Relaxed structures from a DFT study of interstitial H in amorphous In-Ga-Zn oxide (In:Ga:Zn = 4:2:3)

They can include metastable forms and reference structures, such as a clean host or a free molecule. Learned potentials proposed many of the starting structures, and made any amorphous part.

A periodic cell (Ga16HIn32O96Zn24, charge +1), relaxed in HSE06:
169
Lattice="12.8314 0 0 0 12.8314 0 0 0 12.8314" pbc="T T T"
O 4.821 2.717 0.116
Zn 7.308 9.443 0.21
O 0.742 12.295 0.243
In 6.762 1.773 0.298
O 5.463 10.309 0.302
O 12.37 4.502 0.428
O 2.21 9.39 0.381
Zn 0.621 1.413 0.5
O 9.635 12.516 0.464
Zn 4.081 8.96 0.579
O 8.668 2.682 0.705
O 6.29 5.656 0.783
Zn 8.357 6.124 0.81
O 1.961 6.506 1.047
O 2.026 2.356 1.123
In 1.743 4.402 1.111
In 3.75 1.092 1.188
O 7.862 7.923 1.236
O 5.803 0.411 1.464
Zn 5.256 4.137 1.472
O 11.816 7.147 1.453
In 10.302 1.555 1.569
Zn 11.416 9.122 1.631
In 1.688 10.943 1.601
O 7.703 10.665 1.797
O 9.109 5.065 2.234
O 4.684 7.906 2.23
In 5.724 11.255 2.228
O 3.561 11.726 2.164
In 11.33 5.045 2.307
Zn 6.406 7.065 2.304
O 6.548 3.034 2.421
Zn 3.476 6.426 2.375
In 9.368 11.656 2.413
O 3.613 4.512 2.466
O 11.244 12.703 2.473
O 0.392 9.465 2.596
Ga 8.338 3.315 2.727
In 0.781 7.361 2.709
O 11.019 3.042 2.877
Zn 8.155 8.941 2.919
O 0.572 5.175 3.005
O 10.064 9.653 2.977
O 8.755 1.419 3.216
O 3.942 1.486 3.302
O 1.196 11.97 3.423
Zn 5.941 1.413 3.463
O 6.167 9.638 3.752
Ga 12.397 12.697 3.844
O 7.7 7.139 3.864
O 2.595 7.372 3.936
Zn 3.537 3.227 4.014
O 10.827 6.222 4.006
Ga 9.029 5.886 4.124
O 5.575 12.331 4.124
In 4.404 8.555 4.221
In 3.375 12.407 4.186
O 1.683 2.82 4.399
O 8.72 11.626 4.446
O 8.796 4.02 4.465
Ga 0.787 4.372 4.627
In 0.756 10.092 4.603
O 3.03 10.167 4.782
In 10.608 2.75 4.932
O 0.152 7.903 4.864
Zn 10.28 10.222 4.863
O 11.837 11.343 5.02
Ga 8.318 0.63 5.059
O 12.372 1.207 5.103
O 6.913 1.972 5.235
O 5.312 6.983 5.223
In 6.72 10.965 5.278
O 12.062 4.078 5.568
Ga 1.259 1.623 5.715
O 2.188 0.072 5.835
O 4.261 3.474 5.895
Zn 5.02 5.245 5.909
In 11.296 6.994 5.875
O 9.848 1.114 5.95
O 1.741 5.195 5.996
In 1.798 7.226 5.972
Zn 7.758 3.562 6.061
O 9.149 6.589 6.07
In 7.123 7.287 6.211
O 10.969 9.056 6.442
O 7.871 9.331 6.482
O 7.404 12.55 6.523
Zn 11.283 12.717 6.451
Ga 3.359 9.984 6.638
O 5.188 10.411 6.573
Zn 5.596 1.961 6.681
O 6.835 5.136 6.72
O 1.078 10.209 6.674
O 3.378 8.151 6.889
O 9.485 3.516 7.065
H 7.288 9.628 7.209
O 1.316 2.524 7.337
O 4.434 0.651 7.413
In 2.861 4.048 7.491
In 12.502 3.98 7.592
Zn 9.426 5.395 7.59
Ga 12.56 9.343 7.558
Zn 1.671 12.044 7.561
O 11.402 5.834 7.715
O 0.491 7.689 7.688
Zn 9.581 9.479 7.742
O 10.062 11.549 7.813
O 4.354 5.5 7.88
O 12.584 12.647 7.939
Ga 8.362 12.215 8.04
O 3.171 10.904 8.214
Ga 4.321 7.306 8.313
O 6.117 7.777 8.264
In 5.224 11.651 8.281
O 6.395 2.697 8.451
O 11.711 2.384 8.649
O 7.203 10.952 8.687
In 9.629 2.455 8.77
In 6.302 4.767 8.791
O 1.258 4.86 8.775
Ga 3.738 1.302 8.986
O 11.767 9.84 9.133
O 8.377 0.852 9.165
Ga 0.292 1.264 9.23
O 8.355 5.199 9.177
Ga 11.491 11.681 9.213
O 2.086 0.485 9.268
In 0.035 6.514 9.295
O 8.981 8.559 9.299
O 3.536 3.065 9.445
O 3.229 7.682 9.731
In 6.904 9.159 9.834
Zn 3.191 9.62 9.823
O 5.164 0.451 9.885
Ga 6.762 1.505 9.931
O 5.063 10.332 10.159
Zn 1.841 3.789 10.318
In 8.898 6.659 10.479
O 12.555 12.686 10.488
O 11.888 5.215 10.6
O 1.628 10.365 10.584
O 5.444 5.157 10.662
O 10.253 11.598 10.672
O 0.689 2.357 10.771
O 9.945 2.823 10.777
In 10.177 9.511 10.923
In 1.783 12.288 11.142
O 7.077 2.828 11.23
O 0.662 7.426 11.198
O 7.113 7.52 11.2
Zn 4.381 3.705 11.339
O 10.485 7.579 11.421
In 11.824 3.307 11.484
O 8.147 10.097 11.47
O 6.97 0.21 11.639
In 2.615 6.793 11.655
In 5.239 11.821 11.65
Zn 8.555 12.005 11.695
Ga 8.656 3.551 11.82
O 2.607 4.689 11.855
Ga 5.853 6.416 11.933
Zn 0.692 9.349 11.9
O 9.044 5.282 12.091
O 3.485 12.797 12.211
In 11.958 6.437 12.319
O 4.399 7.417 12.314
In 11.526 12.18 12.361
O 11.705 9.98 12.627
O 11.659 1.582 12.818

A periodic cell (Ga16HIn32O96Zn24, charge +1), relaxed in r2SCAN:
169
Lattice="12.8314 0 0 0 12.8314 0 0 0 12.8314" pbc="T T T"
O 4.795 2.678 0.145
Zn 0.639 1.526 0.227
Zn 7.278 9.545 0.225
O 0.752 12.337 0.237
In 6.739 1.726 0.334
O 12.399 4.545 0.329
O 5.428 10.327 0.328
O 2.202 9.374 0.41
O 9.59 12.532 0.454
Zn 4.073 8.955 0.604
O 8.635 2.68 0.733
O 6.302 5.586 0.806
Zn 8.438 6.207 0.795
O 2.014 6.516 1.046
O 2.002 2.344 1.109
In 1.764 4.396 1.108
O 7.763 7.937 1.139
In 3.698 1.052 1.227
O 5.789 0.4 1.545
Zn 5.229 4.086 1.503
O 11.846 7.164 1.498
In 10.343 1.591 1.565
In 1.637 10.957 1.626
Zn 11.396 9.131 1.674
O 7.684 10.669 1.798
O 9.152 5.083 2.18
O 4.67 7.892 2.233
O 3.522 11.736 2.189
In 11.371 5.053 2.285
Zn 6.383 7.033 2.271
In 5.699 11.245 2.294
O 6.526 3.002 2.449
Zn 3.506 6.386 2.416
In 9.386 11.638 2.399
O 11.268 12.678 2.399
O 3.607 4.48 2.502
O 0.366 9.469 2.616
Ga 8.314 3.346 2.699
In 0.823 7.378 2.725
O 11.159 3.052 2.849
Zn 8.105 8.936 2.899
O 0.616 5.175 2.993
O 10.012 9.628 2.992
O 3.905 1.476 3.346
O 8.893 1.553 3.284
Zn 5.89 1.378 3.501
O 1.154 11.937 3.493
O 7.698 7.122 3.779
O 6.165 9.62 3.753
Ga 12.329 12.648 3.846
O 10.861 6.251 3.975
O 2.634 7.311 3.98
Zn 3.536 3.219 4.068
Ga 9.061 5.908 4.075
In 4.397 8.564 4.241
O 5.544 12.294 4.212
In 3.344 12.383 4.245
O 8.78 4.067 4.422
O 8.639 11.739 4.375
O 1.679 2.81 4.451
Ga 0.753 4.353 4.621
In 0.646 10.084 4.667
O 3.003 10.153 4.824
In 10.563 2.691 4.875
O 0.19 7.898 4.874
Zn 10.008 10.134 4.974
O 11.661 11.283 4.986
Ga 8.286 0.648 5.077
O 12.322 1.166 5.104
O 6.9 1.993 5.213
O 5.361 7.033 5.275
In 6.789 10.892 5.354
O 12.014 4.05 5.533
Ga 1.202 1.598 5.737
O 2.149 0.064 5.888
O 4.28 3.514 5.914
Zn 5.071 5.284 5.929
In 11.313 7.019 5.861
O 9.81 1.086 6.017
Zn 7.741 3.598 6
O 9.168 6.599 6.007
In 1.818 7.21 6.014
O 1.639 5.169 6.068
In 7.219 7.462 6.11
O 8.244 9.391 6.051
Zn 11.234 12.652 6.443
O 11.04 9.013 6.557
O 5.225 10.32 6.621
O 7.363 12.582 6.562
Zn 5.624 1.947 6.681
O 6.882 5.168 6.726
Ga 3.369 9.986 6.669
O 1.033 10.246 6.735
O 3.407 8.148 6.925
O 9.507 3.516 6.976
O 4.422 0.665 7.381
O 1.261 2.5 7.377
In 2.846 4.04 7.507
Zn 9.394 5.39 7.48
In 12.476 3.99 7.556
Zn 9.458 9.45 7.646
Zn 1.635 12.037 7.6
O 11.395 5.854 7.699
Ga 12.561 9.332 7.662
O 0.575 7.707 7.751
O 10.076 11.513 7.826
O 4.358 5.5 7.886
O 12.544 12.709 7.947
Ga 8.415 12.281 8.027
O 3.187 10.934 8.23
In 5.27 11.673 8.243
Ga 4.354 7.304 8.335
O 6.434 2.657 8.442
O 6.186 7.721 8.363
O 11.698 2.52 8.828
In 9.558 2.576 8.768
In 6.319 4.72 8.758
O 7.254 11.09 8.775
O 1.221 4.816 8.864
Ga 3.73 1.287 8.971
O 8.44 5.072 9.14
O 8.421 0.883 9.201
Ga 0.279 1.304 9.241
Ga 11.482 11.703 9.231
O 2.069 0.501 9.278
In 0.039 6.503 9.298
O 9.071 8.498 9.278
O 11.836 9.863 9.268
O 3.554 3.057 9.444
In 7.007 9.27 9.745
O 3.25 7.674 9.75
Zn 3.233 9.615 9.815
O 5.156 0.437 9.873
Ga 6.772 1.466 9.949
H 6.735 7.01 10.007
O 5.098 10.301 10.137
Zn 1.899 3.763 10.377
In 9.271 6.479 10.381
O 11.539 5.4 10.546
O 12.555 12.712 10.498
O 5.442 5.131 10.643
O 1.663 10.33 10.586
O 10.24 11.609 10.694
O 9.854 2.832 10.802
O 0.699 2.374 10.869
O 7.111 7.27 10.883
In 10.218 9.509 10.917
In 1.78 12.265 11.14
O 0.676 7.409 11.201
O 6.994 2.812 11.251
Zn 4.44 3.644 11.348
In 11.752 3.376 11.375
O 8.129 10.052 11.444
O 6.959 0.187 11.647
In 5.216 11.798 11.632
In 2.667 6.812 11.68
O 10.345 7.64 11.703
Zn 8.554 12.002 11.656
Ga 8.572 3.539 11.86
O 2.679 4.694 11.876
Zn 0.7 9.362 11.914
Ga 5.864 6.312 11.988
O 8.935 5.276 12.074
O 3.485 12.802 12.207
O 4.501 7.457 12.287
In 11.976 6.51 12.357
In 11.519 12.207 12.398
O 11.616 1.624 12.746
O 11.735 9.987 12.655

A periodic cell (Ga16HIn32O96Zn24, charge +1), relaxed in HSE06:
169
Lattice="12.8314 0 0 0 12.8314 0 0 0 12.8314" pbc="T T T"
O 4.805 2.691 0.126
Zn 7.265 9.534 0.22
In 6.749 1.747 0.307
O 5.424 10.343 0.323
O 0.729 12.29 0.288
O 12.409 4.507 0.399
O 2.198 9.363 0.416
O 9.618 12.516 0.459
Zn 0.579 1.397 0.612
Zn 4.077 8.961 0.581
O 8.652 2.678 0.705
O 6.306 5.592 0.804
Zn 8.407 6.145 0.807
In 1.767 4.387 1.112
O 1.987 6.5 1.069
O 7.79 7.924 1.129
In 3.731 1.073 1.233
O 2.014 2.34 1.164
O 5.794 0.412 1.515
Zn 5.236 4.086 1.497
O 11.832 7.138 1.458
In 10.301 1.557 1.575
Zn 11.408 9.111 1.647
In 1.66 10.917 1.646
O 7.69 10.681 1.779
O 9.174 5.04 2.179
Zn 6.382 7.054 2.239
O 4.667 7.887 2.223
O 3.53 11.72 2.205
In 11.398 5.001 2.285
In 5.718 11.259 2.278
O 6.538 3.008 2.431
Zn 3.474 6.397 2.427
In 9.39 11.632 2.399
O 11.261 12.687 2.435
O 3.616 4.49 2.491
O 0.37 9.435 2.626
Ga 8.323 3.309 2.703
In 0.79 7.351 2.733
O 11.123 3.011 2.868
Zn 8.133 8.942 2.851
O 0.625 5.161 3.005
O 10.023 9.629 2.968
O 8.813 1.487 3.22
O 3.932 1.468 3.347
Zn 5.919 1.379 3.492
O 1.149 11.899 3.494
O 7.755 7.072 3.727
O 6.186 9.611 3.741
Ga 12.333 12.626 3.868
Ga 9.123 5.845 4.039
O 10.913 6.205 3.964
O 2.622 7.349 3.977
Zn 3.548 3.218 4.059
In 4.396 8.582 4.197
O 5.561 12.277 4.188
In 3.37 12.374 4.239
O 1.693 2.809 4.44
O 8.814 4.019 4.421
O 8.651 11.72 4.364
Ga 0.79 4.36 4.636
In 0.647 10.064 4.665
O 3.041 10.141 4.847
In 10.611 2.706 4.905
O 0.188 7.88 4.886
Zn 10.019 10.13 4.953
O 11.669 11.266 4.996
Ga 8.297 0.645 5.053
O 12.359 1.15 5.112
O 6.906 1.993 5.22
O 5.373 7.078 5.243
In 6.797 10.889 5.343
O 12.059 4.045 5.557
Ga 1.235 1.597 5.729
O 2.183 0.062 5.868
O 4.294 3.552 5.905
In 11.334 6.985 5.865
In 7.303 7.427 5.862
O 9.835 1.096 5.953
Zn 7.747 3.61 6.012
O 1.71 5.198 6.026
Zn 5.068 5.342 5.96
O 9.214 6.547 5.962
In 1.825 7.233 6.024
O 8.232 9.354 6.01
Zn 11.242 12.656 6.449
O 11.011 8.979 6.546
O 7.403 12.567 6.526
Zn 5.604 2 6.681
O 6.893 5.225 6.696
Ga 3.447 9.95 6.672
O 1.001 10.22 6.715
O 5.271 10.345 6.651
O 9.478 3.514 7.013
O 3.407 8.127 6.975
O 1.312 2.516 7.349
O 4.435 0.687 7.403
In 2.866 4.052 7.488
Zn 9.419 5.392 7.505
In 12.51 3.989 7.578
Ga 12.531 9.316 7.64
Zn 9.43 9.443 7.621
Zn 1.64 12.001 7.567
O 11.41 5.835 7.706
O 0.545 7.695 7.748
O 10.058 11.531 7.826
O 4.356 5.52 7.904
O 12.56 12.663 7.947
Ga 8.4 12.299 8.025
O 3.185 10.91 8.204
In 5.236 11.71 8.263
O 6.399 2.732 8.432
Ga 4.271 7.295 8.452
O 11.703 2.426 8.667
O 6.053 7.712 8.682
In 9.621 2.545 8.773
In 6.321 4.797 8.75
O 1.263 4.852 8.793
O 7.209 11.161 8.796
Ga 3.71 1.307 8.978
O 8.404 5.159 9.135
O 8.395 0.927 9.162
Ga 0.284 1.282 9.211
O 11.808 9.859 9.242
Ga 11.481 11.695 9.225
O 2.074 0.48 9.271
In 0.067 6.503 9.316
O 8.969 8.57 9.27
O 3.531 3.07 9.44
O 3.118 7.697 9.807
In 6.952 9.361 9.768
Zn 3.189 9.652 9.84
O 5.151 0.502 9.893
Ga 6.758 1.531 9.91
H 6.563 7.208 10.053
O 5.051 10.38 10.164
Zn 1.86 3.797 10.334
In 9.035 6.602 10.402
O 12.537 12.711 10.504
O 11.799 5.261 10.594
O 1.652 10.406 10.633
O 5.434 5.108 10.65
O 10.231 11.611 10.682
O 0.692 2.373 10.752
O 9.944 2.848 10.792
In 10.21 9.519 10.881
O 7.035 7.309 10.959
O 7.061 2.815 11.241
O 0.643 7.432 11.233
In 1.754 12.337 11.172
Zn 4.382 3.646 11.324
In 11.833 3.312 11.468
O 10.426 7.606 11.494
O 8.131 10.056 11.451
O 6.956 0.193 11.659
In 2.602 6.815 11.732
In 5.202 11.854 11.654
Zn 8.544 12.001 11.678
Ga 8.638 3.544 11.832
O 2.626 4.693 11.876
Zn 0.689 9.371 11.907
Ga 5.815 6.292 11.991
O 8.976 5.292 12.057
O 3.465 12.826 12.237
In 11.951 6.455 12.33
O 4.447 7.415 12.308
In 11.516 12.184 12.374
O 11.7 9.983 12.635
O 11.656 1.594 12.822

A periodic cell (Ga16HIn32O96Zn24, charge +1), relaxed in r2SCAN:
169
Lattice="12.8314 0 0 0 12.8314 0 0 0 12.8314" pbc="T T T"
O 4.807 2.708 0.11
Zn 7.333 9.445 0.205
In 6.767 1.795 0.335
O 5.481 10.32 0.309
O 0.74 12.29 0.281
O 12.385 4.486 0.417
O 2.2 9.331 0.441
Zn 4.092 8.995 0.523
O 9.612 12.544 0.461
Zn 0.585 1.386 0.641
O 8.669 2.726 0.728
O 6.317 5.622 0.737
Zn 8.403 6.162 0.768
O 1.963 6.509 1.049
In 1.718 4.388 1.098
In 3.738 1.084 1.207
O 2.014 2.338 1.17
O 7.87 7.924 1.254
Zn 5.236 4.142 1.448
O 11.792 7.143 1.442
O 5.805 0.439 1.52
In 10.305 1.585 1.58
In 1.665 10.925 1.64
Zn 11.353 9.103 1.655
O 7.712 10.661 1.768
O 9.09 5.1 2.224
Zn 6.414 7.005 2.246
O 4.701 7.871 2.163
O 3.564 11.677 2.214
In 11.319 5.066 2.304
In 5.758 11.29 2.256
O 6.514 3.046 2.432
O 3.59 4.502 2.428
Zn 3.478 6.407 2.364
In 9.402 11.615 2.395
O 11.259 12.699 2.436
O 0.333 9.461 2.603
Ga 8.307 3.364 2.716
In 0.782 7.374 2.697
O 11.101 3.058 2.882
O 0.575 5.199 3.006
Zn 8.082 8.942 2.965
O 10.006 9.613 3.021
O 8.818 1.527 3.234
O 3.904 1.482 3.322
Zn 5.885 1.433 3.514
O 1.154 11.942 3.482
O 6.181 9.653 3.728
O 7.565 7.074 3.906
O 2.646 7.368 3.947
Ga 12.333 12.657 3.87
Zn 3.479 3.242 3.99
O 10.793 6.285 3.979
In 4.345 8.711 4.029
Ga 8.999 5.912 4.127
O 5.574 12.325 4.2
In 3.368 12.399 4.237
O 1.622 2.802 4.397
O 8.632 11.737 4.381
O 8.774 4.054 4.456
Ga 0.732 4.362 4.619
In 0.616 10.075 4.644
O 2.987 10.164 4.807
In 10.572 2.74 4.927
O 0.167 7.886 4.854
Ga 8.328 0.669 5.002
Zn 10.018 10.131 4.985
O 11.663 11.288 4.999
O 12.33 1.172 5.127
O 6.929 1.996 5.209
O 5.239 7.202 5.401
In 6.778 10.923 5.364
O 12 4.104 5.562
Ga 1.219 1.603 5.724
O 4.158 3.648 5.771
O 2.18 0.074 5.88
Zn 5.1 5.254 5.915
In 11.3 7.003 5.872
O 9.817 1.107 5.986
Zn 7.722 3.612 6.036
O 1.613 5.189 6.041
In 1.79 7.217 5.996
O 8.235 9.42 6.035
O 9.17 6.59 6.073
H 4.592 7.549 6.095
In 7.25 7.49 6.25
Zn 11.235 12.677 6.452
O 11.036 9.014 6.55
O 5.191 10.334 6.584
O 7.364 12.649 6.594
O 6.866 5.225 6.696
Ga 3.349 9.95 6.65
O 1.063 10.208 6.697
Zn 6.022 1.505 6.836
O 3.441 8.086 6.926
O 9.459 3.525 7.026
O 4.48 0.58 7.4
O 1.29 2.495 7.364
In 2.876 4.043 7.448
In 12.521 4.019 7.583
Zn 9.452 5.391 7.576
Ga 12.565 9.335 7.644
Zn 9.454 9.491 7.639
Zn 1.668 12.021 7.583
O 11.417 5.869 7.735
O 0.592 7.719 7.752
O 10.07 11.535 7.815
O 4.393 5.507 7.876
O 12.582 12.668 7.92
Ga 8.389 12.236 8.078
O 3.157 10.85 8.235
O 6.144 7.796 8.255
In 5.227 11.572 8.314
O 6.516 2.629 8.459
Ga 4.36 7.267 8.453
O 11.704 2.439 8.674
In 9.604 2.51 8.775
In 6.325 4.713 8.764
O 1.312 4.866 8.782
O 7.227 11.008 8.758
Ga 3.776 1.291 8.953
O 2.121 0.47 9.232
O 8.435 0.842 9.237
Ga 0.33 1.309 9.157
O 8.393 5.116 9.173
O 8.991 8.547 9.233
O 11.843 9.882 9.239
Ga 11.506 11.719 9.222
In 0.075 6.518 9.32
O 3.596 3.065 9.399
O 3.206 7.682 9.779
In 6.951 9.172 9.809
O 5.18 0.448 9.902
Zn 3.173 9.621 9.871
Ga 6.809 1.468 10.008
O 5.062 10.295 10.175
Zn 1.902 3.794 10.307
In 8.933 6.644 10.425
O 12.563 12.736 10.484
O 5.433 5.168 10.615
O 11.892 5.193 10.579
O 0.76 2.349 10.729
O 1.656 10.394 10.668
O 10.252 11.629 10.67
O 9.95 2.794 10.806
In 10.22 9.522 10.87
O 0.656 7.443 11.229
O 7.148 7.503 11.175
In 1.767 12.358 11.155
O 7.075 2.861 11.255
Zn 4.415 3.699 11.332
In 11.867 3.267 11.444
O 10.508 7.583 11.367
O 8.174 10.088 11.461
In 5.238 11.822 11.649
O 6.982 0.225 11.67
In 2.603 6.803 11.723
Zn 8.563 12.003 11.685
Ga 8.677 3.569 11.833
O 2.638 4.679 11.867
Ga 5.873 6.412 11.901
Zn 0.674 9.364 11.937
O 9.116 5.299 12.081
O 3.487 12.795 12.241
In 11.934 6.413 12.309
O 4.433 7.432 12.296
In 11.522 12.192 12.368
O 11.688 9.977 12.653
O 11.676 1.581 12.824

A periodic cell (Ga16HIn32O96Zn24, charge +1), relaxed in HSE06:
169
Lattice="12.8314 0 0 0 12.8314 0 0 0 12.8314" pbc="T T T"
O 11.674 1.58 -0.001
O 4.822 2.715 0.1
Zn 7.325 9.454 0.211
In 6.769 1.791 0.326
O 5.47 10.332 0.31
O 0.74 12.281 0.288
O 12.38 4.502 0.422
Zn 4.088 8.992 0.523
O 2.198 9.352 0.45
O 9.634 12.529 0.468
Zn 0.587 1.372 0.643
O 8.67 2.71 0.714
O 6.306 5.64 0.742
Zn 8.384 6.148 0.789
O 1.941 6.504 1.045
O 2.014 2.352 1.14
In 1.718 4.394 1.088
In 3.745 1.113 1.192
O 7.862 7.928 1.26
Zn 5.247 4.141 1.446
O 11.793 7.137 1.442
O 5.793 0.443 1.502
In 10.301 1.575 1.573
Zn 11.362 9.101 1.659
In 1.667 10.921 1.653
O 7.701 10.68 1.772
O 9.095 5.087 2.232
O 4.691 7.874 2.176
O 3.559 11.664 2.229
In 11.318 5.067 2.307
Zn 6.407 7.02 2.253
In 5.751 11.3 2.252
O 6.528 3.045 2.427
O 3.591 4.512 2.408
Zn 3.453 6.418 2.357
In 9.394 11.617 2.4
O 11.238 12.705 2.46
O 0.341 9.442 2.617
Ga 8.317 3.354 2.72
In 0.772 7.363 2.707
O 11.087 3.058 2.86
O 0.563 5.203 3.009
Zn 8.077 8.951 2.96
O 10 9.627 3.013
O 8.817 1.523 3.221
O 3.903 1.481 3.304
Zn 5.886 1.436 3.508
O 1.14 11.914 3.486
O 6.166 9.664 3.729
O 7.575 7.065 3.911
O 2.632 7.38 3.949
Ga 12.326 12.634 3.876
Zn 3.47 3.247 3.97
O 10.794 6.265 3.992
In 4.339 8.712 4.028
Ga 9.001 5.9 4.138
O 5.573 12.327 4.191
In 3.378 12.398 4.225
O 1.614 2.81 4.371
O 8.62 11.742 4.376
O 8.795 4.04 4.461
Ga 0.735 4.369 4.62
In 0.614 10.064 4.647
O 2.999 10.158 4.814
In 10.594 2.726 4.892
O 0.161 7.88 4.87
Ga 8.334 0.671 5
Zn 10.01 10.132 4.982
O 11.661 11.274 5.007
O 12.35 1.153 5.121
O 6.935 1.988 5.214
O 5.247 7.219 5.4
In 6.775 10.928 5.357
O 12.011 4.064 5.559
Ga 1.236 1.61 5.699
O 4.133 3.679 5.751
O 2.202 0.085 5.859
Zn 5.109 5.259 5.921
In 11.292 6.996 5.875
O 9.836 1.118 5.953
Zn 7.745 3.605 6.045
O 1.609 5.208 6.03
In 1.784 7.227 6
O 8.228 9.418 6.035
O 9.169 6.583 6.08
H 4.605 7.556 6.092
In 7.257 7.486 6.247
Zn 11.246 12.682 6.458
O 11.032 8.993 6.557
Ga 3.376 9.949 6.644
O 5.203 10.363 6.591
O 7.382 12.646 6.589
O 6.868 5.221 6.693
O 1.047 10.202 6.689
Zn 6.038 1.489 6.849
O 3.44 8.086 6.918
O 9.444 3.516 7.076
O 1.32 2.516 7.321
O 4.49 0.574 7.426
In 2.876 4.055 7.431
In 12.534 3.992 7.568
Zn 9.463 5.386 7.596
Ga 12.563 9.322 7.64
Zn 9.456 9.485 7.642
Zn 1.671 12.023 7.562
O 11.438 5.844 7.714
O 0.597 7.715 7.767
O 10.067 11.542 7.823
O 4.4 5.505 7.882
O 12.585 12.652 7.939
Ga 8.385 12.231 8.082
O 6.145 7.82 8.241
O 3.155 10.847 8.219
In 5.218 11.576 8.327
Ga 4.373 7.268 8.441
O 6.496 2.636 8.467
O 11.724 2.407 8.639
In 9.644 2.472 8.783
In 6.337 4.715 8.762
O 1.304 4.856 8.764
O 7.213 11.024 8.766
Ga 3.773 1.294 8.963
O 8.431 0.849 9.226
Ga 0.316 1.28 9.195
O 8.364 5.198 9.171
O 11.836 9.871 9.231
Ga 11.509 11.699 9.227
O 2.116 0.476 9.251
In 0.074 6.495 9.307
O 8.984 8.569 9.252
O 3.582 3.065 9.395
O 3.24 7.682 9.782
In 6.948 9.191 9.805
O 5.176 0.461 9.918
Zn 3.178 9.62 9.859
Ga 6.806 1.47 10.003
O 5.062 10.319 10.179
Zn 1.89 3.783 10.289
In 8.895 6.676 10.457
O 12.573 12.714 10.498
O 5.456 5.163 10.619
O 11.92 5.201 10.598
O 0.728 2.36 10.732
O 1.672 10.394 10.675
O 10.265 11.619 10.678
O 9.971 2.838 10.793
In 10.217 9.519 10.878
O 0.664 7.436 11.219
O 7.111 7.534 11.178
In 1.776 12.341 11.165
O 7.092 2.841 11.255
Zn 4.405 3.708 11.318
O 10.494 7.582 11.378
In 11.869 3.287 11.478
O 8.181 10.084 11.468
O 6.981 0.216 11.675
In 2.597 6.79 11.706
In 5.236 11.833 11.658
Zn 8.566 11.994 11.703
Ga 8.679 3.568 11.828
O 2.625 4.681 11.85
Ga 5.858 6.418 11.902
Zn 0.686 9.361 11.939
O 9.067 5.305 12.078
O 3.485 12.799 12.249
In 11.943 6.432 12.306
O 4.405 7.408 12.315
In 11.529 12.181 12.371
O 11.693 9.978 12.651
